Relaxed structures from a DFT study of a regular O atom near the interface of amorphous HfO2 on amorphous InGaZnO4

They can include metastable forms and reference structures, such as a clean host or a free molecule. Learned potentials proposed many of the starting structures, and made any amorphous part.

A reaction's end (Ga20HHf40In20O160Zn20, charge +1), relaxed in r2SCAN:
261
Lattice="11 0 0 0 11 0 0 0 26.3517" pbc="T T T"
O 7.889 1.043 0.057
O 6.06 8.4 0.109
In 1.727 9.316 0.249
O 4.387 5.706 0.442
O 5.184 0.09 0.469
Ga 0.875 4.342 0.718
O 3.443 8.268 0.672
In 9.544 2.162 0.895
O 10.379 5.599 0.883
Zn 5.225 2.029 0.997
O 0.212 7.966 1.126
O 7.632 9.785 1.536
Zn 6.975 7.499 1.599
O 7.184 5.433 1.682
In 4.839 9.573 1.824
In 1.88 1.048 1.908
In 9.696 9.565 1.862
O 0.738 10.304 1.854
O 0.747 2.845 1.984
O 1.842 5.37 1.993
Zn 7.262 0.606 2.056
O 3.654 2.16 2.2
Ga 8.997 5.519 2.231
In 3.637 6.604 2.204
O 6.62 2.434 2.346
O 8.786 7.463 2.303
Ga 0.654 6.777 2.483
O 9.226 3.673 2.641
O 9.248 0.877 2.656
O 5.355 7.754 2.788
O 3.195 10.45 2.835
Zn 2.948 3.782 2.901
Zn 6.183 4.222 2.885
O 1.987 7.836 3.138
O 5.841 10.871 3.393
O 4.506 4.892 3.47
O 10.456 5.94 3.646
Ga 1.607 9.625 3.583
Zn 4.221 0.941 3.714
Zn 8.139 2.455 3.826
In 0.097 3.852 3.79
O 10.324 9.306 3.932
O 1.217 0.629 4.101
O 7.651 6.001 4.521
In 9.112 7.616 4.512
In 10.184 0.391 4.6
O 1.987 3.999 4.59
In 5.774 7.19 4.755
Ga 6.83 10.384 4.835
O 6.778 3.27 5.025
O 3.658 6.818 4.967
O 7.279 8.657 4.997
O 8.162 0.679 5.229
O 10.196 2.648 5.203
O 3.726 1.744 5.391
O 2.043 9.445 5.448
In 3.641 4.801 5.554
Ga 7.259 4.819 5.872
Zn 5.425 2.171 6.035
In 2.003 0.648 6.094
Ga 2.975 8.017 6.13
O 5.963 0.094 6.322
O 5.628 5.593 6.32
O 9.906 7.548 6.47
O 10.948 10.769 6.519
O 4.736 8.477 6.714
Zn 0.374 8.83 6.774
Ga 10.618 3.078 6.945
Ga 7.723 0.991 7.071
O 0.058 4.79 7.44
O 8.33 4.918 7.376
O 1.806 7.464 7.427
Ga 4.857 10.153 7.457
O 0.977 1.948 7.632
O 3.256 4.498 7.583
Ga 9.753 6.127 7.572
O 6.434 2.253 7.688
Zn 5.528 6.963 7.711
O 3.129 10.753 7.707
O 9.169 2.187 7.757
Zn 1.728 5.631 8.079
O 8.439 10.631 8.094
In 10.38 0.429 8.465
O 7.173 7.265 8.674
In 7.756 3.482 8.879
O 0.576 9.571 8.874
O 5.718 10.406 9.042
Zn 2.017 2.285 9.177
Ga 4.18 4.535 9.249
O 4.479 6.452 9.248
In 7.536 9.187 9.22
Ga 2.363 10.022 9.247
O 10.243 6.725 9.32
Zn 5.473 1.389 9.411
O 3.917 2.678 9.566
O 6.062 4.481 9.985
O 3.61 8.912 10
O 2.381 5.394 10.118
Ga 10.886 8.367 10.111
O 7.146 1.969 10.246
O 2.16 0.485 10.295
O 10.056 0.996 10.443
O 8.99 3.982 10.518
In 6.29 6.593 10.531
Ga 3.127 7.147 10.523
O 9.244 9.085 10.586
Ga 9.589 5.7 10.71
O 1.322 2.746 10.984
O 1.376 7.887 11.125
O 6.472 8.774 11.082
Ga 4.894 9.844 11.091
In 8.238 0.614 11.314
O 5.077 0.666 11.311
Zn 0.644 0.66 11.554
In 3.403 1.827 11.586
Ga 1.716 4.399 11.635
O 8.153 6.433 11.582
Zn 6.697 3.307 11.663
O 10.969 5.168 11.826
O 4.503 6.753 11.874
O 3.49 3.911 12.152
In 9.788 3.172 12.333
In 8.469 8.468 12.487
O 0.317 10.008 12.567
O 4.186 9.424 12.775
O 7.896 2.151 12.85
Ga 4.469 5.226 12.87
Ga 1.073 8.391 12.996
O 8.046 10.509 13.014
O 6.176 4.505 13.099
O 10.782 1.616 13.207
O 10.326 7.559 13.226
O 2.651 1.048 13.35
Zn 5.478 8.263 13.466
Zn 7.699 5.772 13.635
O 1.923 6.694 13.596
O 1.234 4.029 13.689
O 7.166 7.604 13.813
O 9.336 4.586 13.892
Hf 0.053 5.79 13.889
Zn 10.253 10.753 13.921
Zn 3.29 10.361 14.174
Hf 1.413 2.144 14.474
Hf 7.416 0.988 14.613
O 4.312 5.565 14.691
O 1.869 8.889 14.755
O 5.663 2.276 15.059
H 1.99 4.824 15.274
Hf 3.053 7.183 15.312
O 4.709 8.271 15.324
Hf 5.709 4.254 15.394
O 8.971 10.901 15.361
O 0.681 0.336 15.52
O 7.401 5.195 15.609
O 8.438 2.38 15.705
O 6.102 10.841 15.718
O 10.462 5.942 15.81
O 2.873 2.618 15.859
O 0.064 2.81 15.926
Hf 9.251 4.261 16.139
O 2.052 5.372 16.084
O 3.367 10.747 16.081
Hf 4.537 1.281 16.524
Hf 10.003 1.159 16.567
Hf 1.282 9.745 16.725
Hf 5.873 9.063 16.802
O 7.527 8.024 16.925
O 2.367 7.788 17.127
O 10.804 8.21 17.14
O 5.434 4.282 17.326
Hf 1.825 3.365 17.531
Hf 0.639 6.384 17.523
O 10.927 4.344 17.67
O 10.495 10.586 17.791
O 8.366 4.645 17.892
O 5.089 7.402 17.88
O 5.863 1.464 18.037
Hf 6.76 6.106 18.149
Hf 9.05 8.734 18.148
O 9.33 1.958 18.297
O 3.495 2.287 18.28
O 2.255 10.234 18.351
O 5.121 9.907 18.541
O 7.956 10.383 18.532
O 1.039 1.968 18.664
O 2.132 5.146 18.655
Hf 3.557 8.485 19.034
Hf 5.247 3.215 19.164
O 8.121 7.182 19.215
Hf 9.831 3.744 19.287
O 10.601 6.175 19.304
Hf 9.692 0.388 19.645
Hf 2.57 0.829 19.692
O 5.852 5.291 19.689
O 1.674 7.764 19.696
Hf 6.325 0.246 19.755
O 9.99 8.995 19.964
O 6.866 2.502 20.169
O 4.575 1.264 20.377
Hf 1.38 5.767 20.439
O 8.626 4.758 20.493
O 0.543 0.163 20.613
O 3.02 9.917 20.613
O 0.393 4.043 20.73
O 4.28 7.586 20.661
O 9.711 2.176 20.754
O 4.188 3.822 20.796
O 8.123 0.151 20.909
Hf 9.255 6.653 20.923
Hf 0.799 9.123 21.051
O 2.281 2.004 21.376
O 6 9.914 21.45
Hf 4.679 5.709 21.6
Hf 7.555 3.541 21.752
O 0.154 7.024 21.763
Hf 0.39 2.23 21.878
O 7.932 7.812 21.867
O 2.561 5.938 22.02
Hf 4.137 2.326 22.327
O 6.519 5.2 22.279
Hf 4.196 9.221 22.266
Hf 7.914 9.767 22.394
O 2.089 8.69 22.604
O 10.091 9.551 22.566
O 4.036 0.219 22.841
O 8.952 5.592 22.837
O 6.173 2.418 22.874
O 5.099 7.376 23.096
O 4.159 4.282 23.216
O 8.73 2.873 23.261
O 0.617 0.809 23.449
O 0.419 3.394 23.52
Hf 1.535 6.977 23.485
Hf 7.251 6.714 23.565
O 8.52 0.105 24.007
O 7.261 8.753 24.113
O 3.267 2.113 24.298
Hf 9.697 4.409 24.351
Hf 10.405 10.415 24.376
O 3.971 9.258 24.509
O 6.124 0.299 24.569
Hf 7.32 1.979 24.579
O 0.093 6.016 24.599
O 2.954 6.338 24.718
Hf 4.125 0.234 24.874
O 5.897 5.829 24.889
O 0.62 8.619 24.89
Hf 1.207 2.059 25.003
Hf 4.004 4.343 25.184
O 8.497 6.337 25.243
Hf 4.59 7.412 25.323
O 8.241 3.595 25.612
O 5.571 3.061 25.73
Hf 7.274 10.015 25.789
O 10.796 0.803 25.918
O 10.748 3.339 25.923
Hf 10.154 7.268 25.872
O 9.304 9.245 25.905
O 2.263 3.683 26.016
O 2.381 0.378 26.115
Zn 6.847 4.807 26.246

A reaction's end (Ga20HHf40In20O160Zn20, charge +1), relaxed in r2SCAN:
261
Lattice="11 0 0 0 11 0 0 0 26.3517" pbc="T T T"
O 7.88 1.047 0.055
O 6.057 8.401 0.107
In 1.725 9.319 0.24
O 4.381 5.71 0.436
O 5.182 0.09 0.464
Ga 0.876 4.345 0.716
O 3.44 8.27 0.667
In 9.534 2.171 0.889
O 10.381 5.604 0.883
Zn 5.23 2.03 0.995
O 0.208 7.97 1.122
O 7.628 9.785 1.534
Zn 6.975 7.506 1.6
O 7.181 5.436 1.687
In 4.839 9.573 1.822
O 0.74 10.304 1.849
In 1.881 1.05 1.906
In 9.694 9.567 1.86
O 0.751 2.849 1.982
O 1.842 5.37 1.993
Zn 7.264 0.607 2.062
O 3.656 2.161 2.197
Ga 8.997 5.521 2.228
In 3.637 6.606 2.204
O 6.62 2.435 2.349
O 8.784 7.465 2.308
Ga 0.652 6.778 2.476
O 9.251 0.873 2.646
O 9.224 3.674 2.638
O 5.354 7.755 2.789
O 3.197 10.451 2.834
Zn 2.949 3.781 2.902
Zn 6.181 4.222 2.888
O 1.986 7.835 3.131
O 5.842 10.871 3.394
O 4.505 4.893 3.47
O 10.456 5.941 3.644
Ga 1.607 9.623 3.576
Zn 4.224 0.945 3.712
Zn 8.138 2.463 3.834
In 0.1 3.856 3.785
O 10.326 9.304 3.929
O 1.219 0.629 4.093
O 7.652 6 4.538
In 9.113 7.614 4.516
In 10.184 0.394 4.587
O 1.988 3.998 4.593
In 5.777 7.191 4.759
Ga 6.83 10.389 4.839
O 6.771 3.273 5.031
O 3.66 6.822 4.966
O 7.28 8.661 4.996
O 8.161 0.688 5.225
O 10.189 2.652 5.192
O 3.73 1.74 5.393
O 2.041 9.438 5.443
In 3.641 4.806 5.558
Ga 7.253 4.816 5.887
In 2.007 0.639 6.085
Zn 5.423 2.173 6.052
Ga 2.981 8.017 6.133
O 5.964 0.099 6.328
O 5.624 5.597 6.33
O 9.907 7.536 6.477
O 10.944 10.769 6.496
O 4.741 8.475 6.721
Zn 0.372 8.826 6.753
Ga 10.623 3.075 6.933
Ga 7.725 0.995 7.072
O 0.057 4.786 7.434
O 8.317 4.911 7.398
O 1.813 7.461 7.429
Ga 4.86 10.152 7.461
O 0.984 1.943 7.607
O 3.259 4.506 7.591
Ga 9.742 6.115 7.582
O 6.448 2.263 7.698
Zn 5.532 6.964 7.726
O 3.126 10.736 7.704
O 9.179 2.188 7.757
Zn 1.726 5.628 8.075
O 8.438 10.622 8.08
In 10.381 0.421 8.439
O 7.183 7.276 8.678
O 0.567 9.563 8.83
In 7.786 3.473 8.911
O 5.72 10.406 9.047
Zn 2.023 2.282 9.148
In 7.538 9.2 9.241
Ga 2.355 9.995 9.239
Ga 4.176 4.531 9.268
O 4.503 6.439 9.274
O 10.23 6.688 9.332
Zn 5.493 1.391 9.419
O 3.928 2.668 9.538
Ga 10.867 8.351 10.045
O 3.617 8.902 10.001
O 6.074 4.478 10.062
O 2.389 5.394 10.125
O 2.144 0.461 10.282
O 7.16 1.965 10.26
O 10.062 0.964 10.414
In 6.331 6.604 10.54
Ga 3.128 7.143 10.528
O 8.988 3.985 10.583
O 9.249 9.06 10.595
Ga 9.624 5.7 10.782
O 1.334 2.742 10.944
O 1.361 7.905 11.047
O 6.467 8.768 11.091
Ga 4.899 9.842 11.085
In 8.271 0.638 11.338
O 5.07 0.663 11.308
Zn 0.627 0.644 11.537
In 3.384 1.805 11.549
Ga 1.694 4.393 11.631
O 8.174 6.437 11.63
Zn 6.753 3.346 11.691
O 10.987 5.188 11.912
O 4.531 6.757 11.901
O 3.504 3.88 12.103
In 9.812 3.217 12.42
In 8.569 8.462 12.54
O 0.282 9.979 12.549
Ga 4.49 5.184 12.783
O 4.206 9.419 12.779
O 7.896 2.172 12.874
Ga 1.033 8.343 12.918
O 8.041 10.508 13.016
O 10.788 1.595 13.201
O 6.172 4.551 13.193
O 2.649 1.04 13.333
O 10.376 7.493 13.335
O 1.996 6.743 13.439
Zn 5.521 8.256 13.429
O 1.273 3.97 13.612
Zn 7.796 5.818 13.716
O 7.216 7.639 13.845
O 9.402 4.594 13.976
Zn 10.322 10.736 13.966
Hf 0.215 5.74 14.107
Zn 3.274 10.36 14.136
Hf 1.428 2.144 14.46
Hf 7.434 0.923 14.611
O 4.031 5.263 14.695
O 1.807 8.91 14.741
H 3.214 4.733 14.847
O 5.682 2.216 15.075
Hf 2.917 7.265 15.266
O 4.749 8.047 15.279
Hf 5.745 4.158 15.399
O 9 10.875 15.374
O 0.691 0.352 15.528
O 7.368 5.187 15.646
O 8.425 2.353 15.703
O 6.103 10.785 15.699
O 2.897 2.668 15.831
O 1.675 5.687 15.81
O 0.084 2.816 15.92
O 10.214 6.017 15.897
O 3.382 10.701 16.049
Hf 9.219 4.258 16.191
Hf 4.53 1.243 16.541
Hf 10.001 1.173 16.572
Hf 1.274 9.768 16.75
Hf 5.825 8.997 16.751
O 7.51 8.045 16.932
O 2.384 7.899 17.131
O 10.794 8.262 17.138
O 5.386 4.247 17.304
Hf 1.772 3.357 17.499
Hf 0.593 6.415 17.454
O 10.894 4.351 17.647
O 10.498 10.62 17.814
O 8.315 4.627 17.941
O 5.08 7.39 17.905
O 5.861 1.457 18.027
Hf 6.758 6.108 18.163
Hf 9.036 8.757 18.151
O 9.336 1.996 18.294
O 3.473 2.263 18.25
O 2.262 10.293 18.349
O 2.115 5.155 18.546
O 5.12 9.909 18.495
O 7.978 10.42 18.554
O 1.024 1.996 18.668
Hf 3.553 8.507 19.026
Hf 5.222 3.204 19.158
O 8.113 7.19 19.208
Hf 9.835 3.789 19.308
O 10.586 6.139 19.312
Hf 9.674 0.43 19.647
Hf 6.32 0.24 19.749
Hf 2.564 0.846 19.698
O 5.839 5.273 19.684
O 1.665 7.782 19.678
O 9.981 8.957 19.968
O 6.848 2.494 20.157
O 4.564 1.272 20.362
Hf 1.39 5.78 20.381
O 8.624 4.779 20.526
O 0.52 0.173 20.61
O 3.014 9.928 20.609
O 0.427 4.047 20.717
O 4.269 7.588 20.652
O 9.692 2.214 20.762
O 4.164 3.823 20.784
O 8.115 0.171 20.922
Hf 9.261 6.681 20.926
Hf 0.788 9.129 21.049
O 2.272 2.004 21.389
O 5.99 9.918 21.431
Hf 4.675 5.712 21.596
Hf 7.541 3.53 21.738
O 0.167 7.025 21.746
Hf 0.382 2.248 21.881
O 7.911 7.825 21.858
O 2.553 5.934 21.988
Hf 4.129 2.332 22.327
O 6.519 5.198 22.275
Hf 4.188 9.222 22.261
Hf 7.906 9.776 22.395
O 2.086 8.688 22.596
O 10.082 9.55 22.563
O 4.034 0.222 22.836
O 6.163 2.416 22.868
O 8.964 5.639 22.852
O 5.094 7.379 23.086
O 4.156 4.287 23.209
O 8.712 2.898 23.264
O 0.607 0.819 23.447
O 0.409 3.405 23.519
Hf 1.535 6.966 23.461
Hf 7.25 6.719 23.559
O 8.517 0.113 24.006
O 7.256 8.758 24.112
O 3.263 2.117 24.294
Hf 9.69 4.423 24.354
Hf 10.399 10.42 24.375
O 3.967 9.261 24.504
O 6.12 0.303 24.563
Hf 7.308 1.991 24.583
O 0.096 6.023 24.599
O 2.956 6.336 24.701
Hf 4.122 0.237 24.87
O 5.895 5.833 24.883
O 0.615 8.627 24.882
Hf 1.202 2.063 25.003
Hf 4.003 4.347 25.179
O 8.491 6.337 25.254
Hf 4.585 7.415 25.32
O 8.242 3.598 25.624
O 5.571 3.06 25.722
Hf 7.269 10.02 25.789
O 10.79 0.809 25.916
O 10.747 3.346 25.921
Hf 10.154 7.275 25.867
O 9.299 9.251 25.902
O 2.263 3.688 26.011
O 2.377 0.384 26.11
Zn 6.856 4.828 26.243

A reaction's end (Ga20HHf40In20O160Zn20, charge +1), relaxed in HSE06:
261
Lattice="11 0 0 0 11 0 0 0 26.3517" pbc="T T T"
O 7.921 1.076 0.056
O 6.064 8.42 0.111
In 1.72 9.325 0.256
O 4.366 5.732 0.435
O 5.195 0.098 0.484
Ga 0.856 4.329 0.716
O 3.437 8.29 0.665
In 9.598 2.107 0.925
O 10.386 5.603 0.869
Zn 5.219 2.036 1.014
O 0.195 7.97 1.128
O 7.676 9.796 1.512
Zn 6.964 7.471 1.582
O 7.187 5.412 1.67
In 4.843 9.57 1.813
In 1.886 1.034 1.917
In 9.703 9.524 1.874
O 0.738 10.296 1.864
O 0.742 2.825 1.98
O 1.835 5.361 1.982
Zn 7.268 0.604 2.052
O 3.637 2.152 2.214
Ga 9.001 5.505 2.209
In 3.625 6.611 2.188
O 8.771 7.442 2.307
O 6.598 2.418 2.385
Ga 0.647 6.764 2.469
O 9.237 3.669 2.63
O 9.247 0.887 2.684
O 5.344 7.747 2.772
O 3.202 10.44 2.823
Zn 2.952 3.788 2.899
Zn 6.189 4.222 2.901
O 1.982 7.825 3.115
O 5.854 10.84 3.392
O 4.502 4.903 3.468
O 10.456 5.925 3.629
Ga 1.633 9.615 3.573
Zn 4.236 0.924 3.709
Zn 8.149 2.451 3.83
In 0.097 3.844 3.787
O 10.282 9.287 3.933
O 1.212 0.599 4.105
O 7.638 5.983 4.525
In 9.091 7.592 4.508
In 10.185 0.362 4.601
O 1.985 4.008 4.582
In 5.77 7.17 4.73
Ga 6.834 10.364 4.841
O 6.788 3.26 5.044
O 3.664 6.837 4.961
O 7.26 8.63 4.989
O 8.171 0.645 5.243
O 10.21 2.636 5.194
O 3.734 1.689 5.4
O 2.042 9.43 5.432
In 3.619 4.838 5.542
Ga 7.245 4.814 5.885
Zn 5.432 2.149 6.04
In 2.004 0.619 6.088
Ga 2.98 8.022 6.133
O 5.97 0.073 6.325
O 5.619 5.601 6.305
O 9.897 7.503 6.455
O 10.947 10.741 6.514
O 4.724 8.476 6.728
Zn 0.362 8.795 6.758
Ga 10.621 3.046 6.94
Ga 7.725 0.967 7.076
O 0.049 4.759 7.441
O 8.311 4.904 7.392
O 1.796 7.439 7.395
Ga 4.854 10.148 7.46
O 0.978 1.918 7.616
O 3.267 4.509 7.563
Ga 9.75 6.094 7.57
O 6.447 2.228 7.696
Zn 5.519 6.96 7.71
O 3.119 10.723 7.702
O 9.174 2.166 7.757
Zn 1.722 5.613 8.072
O 8.433 10.61 8.1
In 10.374 0.391 8.447
O 7.148 7.279 8.688
In 7.763 3.454 8.886
O 0.575 9.542 8.873
O 5.714 10.396 9.041
Zn 2.021 2.257 9.163
Ga 4.182 4.533 9.237
In 7.526 9.186 9.236
Ga 2.355 10.009 9.248
O 4.473 6.44 9.251
O 10.226 6.69 9.322
Zn 5.472 1.381 9.422
O 3.914 2.686 9.557
O 6.067 4.482 9.974
O 3.594 8.906 10.017
O 2.37 5.395 10.113
Ga 10.882 8.336 10.1
O 2.155 0.478 10.282
O 7.143 1.962 10.261
O 10.056 0.948 10.413
In 6.279 6.594 10.526
Ga 3.125 7.136 10.529
O 8.961 3.964 10.556
O 9.243 9.046 10.578
Ga 9.565 5.684 10.72
O 1.339 2.738 10.97
O 1.366 7.875 11.126
O 6.462 8.775 11.082
Ga 4.884 9.84 11.097
In 8.263 0.648 11.327
O 5.037 0.664 11.299
Zn 0.637 0.664 11.541
In 3.385 1.836 11.575
Ga 1.705 4.392 11.618
O 8.133 6.428 11.58
Zn 6.708 3.335 11.656
O 10.955 5.155 11.829
O 4.499 6.74 11.866
O 3.473 3.914 12.156
In 9.765 3.2 12.389
In 8.47 8.475 12.472
O 0.329 10.018 12.576
O 4.199 9.433 12.788
O 7.893 2.162 12.861
Ga 4.458 5.224 12.873
Ga 1.062 8.396 12.991
O 8.064 10.521 12.997
O 6.164 4.511 13.111
O 10.779 1.637 13.196
O 10.32 7.565 13.216
O 2.645 1.071 13.342
Zn 5.495 8.293 13.494
Zn 7.679 5.794 13.647
O 1.913 6.709 13.606
O 1.222 4.04 13.695
O 7.186 7.635 13.81
O 9.328 4.612 13.907
Hf 0.054 5.802 13.883
Zn 10.256 10.769 13.919
Zn 3.271 10.379 14.163
Hf 1.409 2.156 14.475
Hf 7.413 0.999 14.623
O 4.309 5.575 14.691
O 1.869 8.896 14.757
O 5.662 2.288 15.084
H 1.984 4.842 15.282
Hf 3.051 7.199 15.312
O 4.717 8.271 15.344
Hf 5.704 4.266 15.403
O 8.964 10.917 15.357
O 0.674 0.346 15.514
O 7.397 5.198 15.612
O 8.443 2.391 15.701
O 6.098 10.851 15.724
O 10.475 5.944 15.808
O 2.865 2.625 15.864
O 0.062 2.816 15.929
Hf 9.251 4.274 16.141
O 2.059 5.389 16.087
O 3.355 10.766 16.076
Hf 4.534 1.284 16.537
Hf 10.001 1.165 16.561
Hf 1.293 9.757 16.726
Hf 5.883 9.068 16.817
O 7.532 8.024 16.942
O 2.369 7.801 17.127
O 10.81 8.216 17.142
O 5.444 4.305 17.337
Hf 1.827 3.372 17.536
Hf 0.644 6.391 17.52
O 10.93 4.352 17.671
O 10.502 10.593 17.778
O 8.373 4.656 17.892
O 5.104 7.421 17.899
O 5.866 1.477 18.048
Hf 6.765 6.113 18.166
Hf 9.059 8.738 18.152
O 9.338 1.956 18.291
O 3.502 2.3 18.278
O 2.264 10.242 18.355
O 5.122 9.924 18.538
O 7.961 10.383 18.531
O 1.053 1.982 18.674
O 2.126 5.157 18.654
Hf 3.562 8.501 19.047
Hf 5.253 3.223 19.172
O 8.136 7.191 19.227
Hf 9.84 3.733 19.285
O 10.609 6.191 19.306
Hf 9.706 0.38 19.642
Hf 2.575 0.838 19.699
O 5.857 5.298 19.7
O 1.684 7.774 19.702
Hf 6.333 0.259 19.757
O 10.003 9.044 19.955
O 6.865 2.514 20.186
O 4.579 1.276 20.379
Hf 1.375 5.777 20.436
O 8.633 4.75 20.483
O 0.564 0.171 20.614
O 3.029 9.927 20.616
O 9.744 2.164 20.731
O 0.388 4.054 20.735
O 4.281 7.599 20.671
O 4.202 3.829 20.805
O 8.13 0.155 20.903
Hf 9.256 6.637 20.925
Hf 0.808 9.133 21.05
O 2.29 2.014 21.383
O 6.013 9.922 21.449
Hf 4.673 5.719 21.611
Hf 7.549 3.571 21.762
O 0.154 7.035 21.757
Hf 0.397 2.233 21.878
O 7.957 7.814 21.879
O 2.557 5.944 22.016
Hf 4.145 2.335 22.333
O 6.511 5.224 22.285
Hf 4.207 9.233 22.269
Hf 7.924 9.77 22.387
O 2.094 8.698 22.601
O 10.101 9.56 22.567
O 8.934 5.571 22.824
O 4.059 0.233 22.851
O 6.185 2.443 22.892
O 5.099 7.392 23.097
O 8.76 2.858 23.221
O 4.154 4.288 23.221
O 0.615 0.817 23.452
O 0.427 3.39 23.528
Hf 1.54 6.986 23.476
Hf 7.247 6.728 23.57
O 8.526 0.11 24.007
O 7.255 8.773 24.104
O 3.264 2.113 24.305
Hf 9.701 4.407 24.33
Hf 10.414 10.412 24.374
O 3.984 9.275 24.503
O 6.135 0.323 24.592
Hf 7.358 1.978 24.558
O 0.095 6.021 24.578
O 2.956 6.356 24.71
Hf 4.138 0.244 24.883
O 5.894 5.86 24.898
O 0.635 8.626 24.896
Hf 1.21 2.06 25.002
Hf 3.984 4.364 25.185
O 8.51 6.373 25.219
Hf 4.588 7.432 25.324
O 8.201 3.638 25.518
O 5.534 3.1 25.77
Hf 7.294 10.026 25.784
O 10.82 0.786 25.921
O 10.717 3.32 25.93
Hf 10.164 7.272 25.854
O 9.316 9.243 25.879
O 2.239 3.696 26.003
O 2.392 0.373 26.128
Zn 6.81 4.782 26.24
